Relaxed structures from a DFT study of Hf(OEt)4 adsorbed on W(110), with half a layer of O in threefold hollows (2×1)

They can include metastable forms and reference structures, such as a clean host or a free molecule. Learned potentials proposed many of the starting structures, and made any amorphous part.

A slab (O12W96), relaxed in vdW-DF2 with the first 48 atoms held:
108
Lattice="14.1464 0 0 -4.095 12.6354 0 0 0 32.8512" pbc="T T F"
W 4.839 0.527 5.133
W 11.913 0.527 5.133
W 0.373 1.579 5.133
W 7.446 1.579 5.133
W 2.978 2.632 5.133
W 10.051 2.632 5.133
W 5.584 3.686 5.133
W 12.657 3.686 5.133
W 1.117 4.738 5.133
W 8.19 4.738 5.133
W 3.722 5.791 5.133
W 10.796 5.791 5.133
W -0.744 6.844 5.133
W 6.329 6.844 5.133
W 1.861 7.897 5.133
W 8.934 7.897 5.133
W -2.606 8.95 5.133
W 4.467 8.95 5.133
W 0 10.003 5.133
W 7.073 10.003 5.133
W 2.605 11.056 5.133
W 9.679 11.056 5.133
W -1.861 12.109 5.133
W 5.212 12.109 5.133
W 0 0 7.427
W 7.073 0 7.427
W 2.606 1.053 7.427
W 9.679 1.053 7.427
W 5.212 2.106 7.427
W 12.285 2.106 7.427
W 0.744 3.159 7.427
W 7.818 3.159 7.427
W 3.351 4.212 7.427
W 10.424 4.212 7.427
W -1.117 5.264 7.427
W 5.956 5.264 7.427
W 1.489 6.318 7.427
W 8.562 6.318 7.427
W 4.095 7.371 7.427
W 11.168 7.371 7.427
W -0.373 8.423 7.427
W 6.701 8.423 7.427
W 2.234 9.476 7.427
W 9.307 9.476 7.427
W -2.234 10.53 7.427
W 4.839 10.53 7.427
W 0.373 11.582 7.427
W 7.446 11.582 7.427
W 4.82 0.53 9.71
W 11.893 0.53 9.71
W 2.959 2.636 9.71
W 10.032 2.635 9.71
W 1.097 4.741 9.71
W 8.171 4.741 9.71
W -0.764 6.847 9.71
W 6.309 6.847 9.71
W -2.626 8.953 9.71
W 4.448 8.953 9.71
W 2.586 11.059 9.71
W 9.66 11.059 9.71
W 0.36 1.585 9.754
W 7.433 1.585 9.755
W 5.572 3.691 9.754
W 12.645 3.691 9.754
W 3.711 5.797 9.754
W 10.784 5.797 9.754
W 1.849 7.903 9.754
W 8.922 7.903 9.754
W -0.012 10.009 9.754
W 7.061 10.009 9.754
W -1.874 12.115 9.754
W 5.199 12.115 9.754
W 6.938 0.041 11.973
W 14.011 0.041 11.972
W 2.651 1.034 12.023
W 9.724 1.035 12.023
W 5.077 2.147 11.972
W 12.15 2.147 11.972
W 0.79 3.14 12.023
W 7.863 3.14 12.023
W 3.216 4.253 11.973
W 10.289 4.253 11.973
W -1.072 5.247 12.023
W 6.001 5.246 12.023
W 1.354 6.358 11.972
W 8.427 6.359 11.972
W 4.14 7.352 12.023
W 11.213 7.352 12.023
W -0.508 8.464 11.972
W 6.566 8.465 11.973
W 2.278 9.458 12.023
W 9.352 9.458 12.023
W -2.368 10.57 11.972
W 4.704 10.571 11.972
W 0.417 11.564 12.023
W 7.491 11.564 12.023
O 0.939 1.37 13.177
O 8.012 1.37 13.177
O -0.922 3.476 13.176
O 6.151 3.476 13.176
O 4.289 5.582 13.177
O 11.362 5.582 13.177
O 2.427 7.688 13.176
O 9.502 7.689 13.176
O 0.565 9.793 13.176
O 7.64 9.794 13.176
O -1.295 11.9 13.176
O 5.779 11.9 13.177
